Relaxed structures from a DFT study of RhCl(CO)2 adsorbed on Rh(111)

They can include metastable forms and reference structures, such as a clean host or a free molecule. Learned potentials proposed many of the starting structures, and made any amorphous part.

A slab (C2ClO2Rh65), relaxed in rev-vdW-DF2 with the first 32 atoms held:
70
Lattice="10.7803 0 0 -5.3901 9.336 0 0 0 25" pbc="T T F"
Rh 0 1.556 6
Rh 2.695 1.556 6
Rh 5.39 1.556 6
Rh 8.085 1.556 6
Rh -1.347 3.89 6
Rh 1.347 3.89 6
Rh 4.043 3.89 6
Rh 6.738 3.89 6
Rh -2.695 6.224 6
Rh 0 6.224 6
Rh 2.695 6.224 6
Rh 5.39 6.224 6
Rh -4.043 8.558 6
Rh -1.348 8.558 6
Rh 1.348 8.558 6
Rh 4.043 8.558 6
Rh 1.347 0.778 8.2
Rh 4.043 0.778 8.2
Rh 6.738 0.778 8.2
Rh 9.433 0.778 8.2
Rh 0 3.112 8.2
Rh 2.695 3.112 8.2
Rh 5.39 3.112 8.2
Rh 8.085 3.112 8.2
Rh -1.347 5.446 8.2
Rh 1.347 5.446 8.2
Rh 4.043 5.446 8.2
Rh 6.738 5.446 8.2
Rh -2.695 7.78 8.2
Rh 0 7.78 8.2
Rh 2.695 7.78 8.2
Rh 5.39 7.78 8.2
Rh 0.001 0.001 10.364
Rh 2.693 0.01 10.39
Rh 8.07 0.001 10.37
Rh 1.36 2.319 10.4
Rh 4.037 2.328 10.353
Rh 6.725 2.328 10.364
Rh 9.411 2.318 10.4
Rh -0.008 4.666 10.365
Rh 2.683 4.67 10.356
Rh 5.375 4.668 10.361
Rh 8.079 4.671 10.36
Rh -4.043 7.011 10.364
Rh -1.359 7.023 10.387
Rh 1.333 7.027 10.392
Rh 4.033 7.006 10.36
Rh -0.017 9.334 10.362
Rh 5.374 1.61 12.443
Rh -0.026 1.554 12.539
Rh -1.366 3.891 12.529
Rh 1.327 3.906 12.531
Rh 4.017 3.922 12.526
Rh 6.72 3.909 12.52
Rh -2.721 6.197 12.522
Rh -0.002 6.186 12.528
Rh 2.694 6.213 12.527
Rh 5.377 6.22 12.527
Rh -4.081 8.547 12.529
Rh 4.057 8.54 12.522
Rh 8.066 1.565 12.591
Rh 1.361 8.523 12.575
Rh 2.647 1.587 12.74
Rh -1.36 8.48 12.677
C -1.395 8.334 14.615
Cl 7.007 0.538 14.658
Rh 4.452 0.959 14.669
C 2.545 1.557 14.712
O 1.818 1.739 15.622
O -1.551 7.656 15.568

A slab (C2ClO2Rh65), relaxed in rev-vdW-DF2 with the first 32 atoms held:
70
Lattice="10.7803 0 0 -5.3901 9.336 0 0 0 25" pbc="T T F"
Rh 0 1.556 6
Rh 2.695 1.556 6
Rh 5.39 1.556 6
Rh 8.085 1.556 6
Rh -1.347 3.89 6
Rh 1.347 3.89 6
Rh 4.043 3.89 6
Rh 6.738 3.89 6
Rh -2.695 6.224 6
Rh 0 6.224 6
Rh 2.695 6.224 6
Rh 5.39 6.224 6
Rh -4.043 8.558 6
Rh -1.348 8.558 6
Rh 1.348 8.558 6
Rh 4.043 8.558 6
Rh 1.347 0.778 8.2
Rh 4.043 0.778 8.2
Rh 6.738 0.778 8.2
Rh 9.433 0.778 8.2
Rh 0 3.112 8.2
Rh 2.695 3.112 8.2
Rh 5.39 3.112 8.2
Rh 8.085 3.112 8.2
Rh -1.347 5.446 8.2
Rh 1.347 5.446 8.2
Rh 4.043 5.446 8.2
Rh 6.738 5.446 8.2
Rh -2.695 7.78 8.2
Rh 0 7.78 8.2
Rh 2.695 7.78 8.2
Rh 5.39 7.78 8.2
Rh 0.005 0.026 10.4
Rh 2.688 0.008 10.364
Rh -1.346 2.337 10.355
Rh 1.334 2.336 10.39
Rh 4.029 2.336 10.364
Rh 6.739 2.33 10.358
Rh -2.688 4.667 10.363
Rh 0.004 4.662 10.363
Rh 2.679 4.654 10.387
Rh 5.384 4.668 10.36
Rh -4.02 6.998 10.397
Rh -1.345 6.998 10.371
Rh 1.327 6.985 10.392
Rh 4.043 7.005 10.365
Rh -0.004 9.333 10.36
Rh 2.695 9.331 10.357
Rh -1.402 3.864 12.444
Rh 2.717 1.544 12.531
Rh 8.057 1.537 12.53
Rh 5.392 1.558 12.524
Rh 4.075 3.893 12.53
Rh 6.717 3.88 12.517
Rh 2.724 6.249 12.528
Rh 5.389 6.224 12.53
Rh 4.034 8.549 12.529
Rh -4.039 8.552 12.54
Rh -1.35 8.589 12.522
Rh 1.352 8.57 12.523
Rh -2.704 6.219 12.594
Rh 0.017 6.263 12.583
Rh -0.011 1.518 12.741
Rh 1.417 3.925 12.671
C 1.563 3.974 14.611
C 0.033 1.454 14.713
Rh -0.369 3.413 14.666
Cl -1.283 5.837 14.659
O 0.204 0.733 15.63
O 2.231 4.172 15.562

A slab (C2ClO2Rh65), relaxed in rev-vdW-DF2 with the first 32 atoms held:
70
Lattice="10.7803 0 0 -5.3901 9.336 0 0 0 25" pbc="T T F"
Rh 0 1.556 6
Rh 2.695 1.556 6
Rh 5.39 1.556 6
Rh 8.085 1.556 6
Rh -1.347 3.89 6
Rh 1.347 3.89 6
Rh 4.043 3.89 6
Rh 6.738 3.89 6
Rh -2.695 6.224 6
Rh 0 6.224 6
Rh 2.695 6.224 6
Rh 5.39 6.224 6
Rh -4.043 8.558 6
Rh -1.348 8.558 6
Rh 1.348 8.558 6
Rh 4.043 8.558 6
Rh 1.347 0.778 8.2
Rh 4.043 0.778 8.2
Rh 6.738 0.778 8.2
Rh 9.433 0.778 8.2
Rh 0 3.112 8.2
Rh 2.695 3.112 8.2
Rh 5.39 3.112 8.2
Rh 8.085 3.112 8.2
Rh -1.347 5.446 8.2
Rh 1.347 5.446 8.2
Rh 4.043 5.446 8.2
Rh 6.738 5.446 8.2
Rh -2.695 7.78 8.2
Rh 0 7.78 8.2
Rh 2.695 7.78 8.2
Rh 5.39 7.78 8.2
Rh 5.396 0.009 10.346
Rh 8.084 0.002 10.366
Rh -1.348 2.342 10.364
Rh 1.34 2.34 10.365
Rh 4.031 2.335 10.364
Rh 6.731 2.34 10.36
Rh -2.703 4.687 10.369
Rh -0.008 4.694 10.391
Rh 2.685 4.675 10.363
Rh 5.384 4.68 10.364
Rh -4.046 7.014 10.364
Rh -1.352 7.015 10.369
Rh 1.33 7.003 10.382
Rh 4.035 7.008 10.366
Rh -5.376 9.33 10.402
Rh -2.697 9.334 10.374
Rh -0.029 1.589 12.532
Rh 2.687 1.592 12.529
Rh 5.373 1.56 12.523
Rh 8.065 1.565 12.529
Rh -1.374 3.889 12.522
Rh 1.343 3.891 12.53
Rh 4.035 3.895 12.53
Rh 6.721 3.886 12.524
Rh -2.732 6.194 12.518
Rh 2.694 6.228 12.528
Rh 5.355 6.226 12.527
Rh -1.357 8.59 12.538
Rh 1.332 8.58 12.524
Rh 4.007 8.566 12.535
Rh -0.005 6.232 12.628
Rh -4.078 8.585 12.73
Rh -2.517 7.576 14.686
C -4.022 8.953 14.655
Cl -0.315 6.619 14.948
O 0.893 0.274 15.509
C -3.429 6.473 15.905
O 6.751 5.742 16.56

A slab (C2ClO2Rh65), relaxed in rev-vdW-DF2 with the first 32 atoms held:
70
Lattice="10.7803 0 0 -5.3901 9.336 0 0 0 25" pbc="T T F"
Rh 0 1.556 6
Rh 2.695 1.556 6
Rh 5.39 1.556 6
Rh 8.085 1.556 6
Rh -1.347 3.89 6
Rh 1.347 3.89 6
Rh 4.043 3.89 6
Rh 6.738 3.89 6
Rh -2.695 6.224 6
Rh 0 6.224 6
Rh 2.695 6.224 6
Rh 5.39 6.224 6
Rh -4.043 8.558 6
Rh -1.348 8.558 6
Rh 1.348 8.558 6
Rh 4.043 8.558 6
Rh 1.347 0.778 8.2
Rh 4.043 0.778 8.2
Rh 6.738 0.778 8.2
Rh 9.433 0.778 8.2
Rh 0 3.112 8.2
Rh 2.695 3.112 8.2
Rh 5.39 3.112 8.2
Rh 8.085 3.112 8.2
Rh -1.347 5.446 8.2
Rh 1.347 5.446 8.2
Rh 4.043 5.446 8.2
Rh 6.738 5.446 8.2
Rh -2.695 7.78 8.2
Rh 0 7.78 8.2
Rh 2.695 7.78 8.2
Rh 5.39 7.78 8.2
Rh 6.724 7.009 10.349
Rh -0.004 0.007 10.362
Rh 2.697 0.001 10.362
Rh 5.393 0.004 10.361
Rh 8.081 0.002 10.365
Rh 1.342 2.345 10.366
Rh 4.042 2.342 10.363
Rh -1.346 2.354 10.374
Rh 6.737 2.361 10.391
Rh -2.698 4.676 10.357
Rh -0.006 4.681 10.376
Rh 2.69 4.674 10.365
Rh 5.392 4.674 10.372
Rh -1.359 7 10.373
Rh 1.332 6.993 10.396
Rh 4.052 6.992 10.398
Rh 8.095 1.548 12.529
Rh -0.002 1.556 12.531
Rh 2.692 1.56 12.527
Rh 5.386 1.552 12.525
Rh -1.335 3.862 12.544
Rh 1.36 3.886 12.53
Rh 4.012 3.882 12.527
Rh 2.702 6.231 12.538
Rh -2.68 6.288 12.487
Rh -4.045 8.591 12.521
Rh -1.345 8.595 12.533
Rh 1.352 8.579 12.53
Rh 4.041 8.573 12.533
Rh 6.729 3.857 12.578
Rh 5.386 6.243 12.588
Rh 0.017 6.239 12.725
Cl 6.511 5.223 14.596
Rh -1.685 5.304 14.679
C 0.087 6.241 14.703
O 0.784 6.634 15.569
C -1.202 4.031 15.971
O -0.852 3.181 16.665

A slab (C2ClO2Rh65), relaxed in rev-vdW-DF2 with the first 32 atoms held:
70
Lattice="10.7803 0 0 -5.3901 9.336 0 0 0 25" pbc="T T F"
Rh 0 1.556 6
Rh 2.695 1.556 6
Rh 5.39 1.556 6
Rh 8.085 1.556 6
Rh -1.347 3.89 6
Rh 1.347 3.89 6
Rh 4.043 3.89 6
Rh 6.738 3.89 6
Rh -2.695 6.224 6
Rh 0 6.224 6
Rh 2.695 6.224 6
Rh 5.39 6.224 6
Rh -4.043 8.558 6
Rh -1.348 8.558 6
Rh 1.348 8.558 6
Rh 4.043 8.558 6
Rh 1.347 0.778 8.2
Rh 4.043 0.778 8.2
Rh 6.738 0.778 8.2
Rh 9.433 0.778 8.2
Rh 0 3.112 8.2
Rh 2.695 3.112 8.2
Rh 5.39 3.112 8.2
Rh 8.085 3.112 8.2
Rh -1.347 5.446 8.2
Rh 1.347 5.446 8.2
Rh 4.043 5.446 8.2
Rh 6.738 5.446 8.2
Rh -2.695 7.78 8.2
Rh 0 7.78 8.2
Rh 2.695 7.78 8.2
Rh 5.39 7.78 8.2
Rh -0.014 0.025 10.393
Rh 2.686 0.005 10.36
Rh 5.389 0.01 10.364
Rh 8.074 0.022 10.388
Rh 1.332 2.335 10.37
Rh 4.044 2.336 10.365
Rh 6.735 2.345 10.39
Rh 9.416 2.333 10.362
Rh -0.012 4.663 10.363
Rh 2.674 4.652 10.4
Rh 5.402 4.653 10.4
Rh 8.079 4.663 10.352
Rh -1.362 7.003 10.361
Rh 1.341 7.006 10.36
Rh 4.035 7.001 10.365
Rh 6.725 7.005 10.356
Rh -1.363 3.946 12.441
Rh 2.71 1.539 12.522
Rh 5.352 1.547 12.529
Rh 4.017 3.889 12.54
Rh -0.017 6.244 12.52
Rh 2.677 6.227 12.53
Rh 5.369 6.242 12.531
Rh -2.72 6.258 12.526
Rh -4.044 8.548 12.527
Rh 1.322 8.534 12.522
Rh 4.04 8.523 12.529
Rh -1.36 8.555 12.527
Rh 0.013 1.523 12.576
Rh 1.329 3.9 12.591
Rh 8.073 1.482 12.681
Rh 6.69 3.925 12.737
C 8.014 1.352 14.621
Cl 0.269 2.886 14.654
Rh 8.498 3.306 14.669
C 6.602 3.937 14.71
O 7.835 0.681 15.574
O 5.889 4.156 15.624
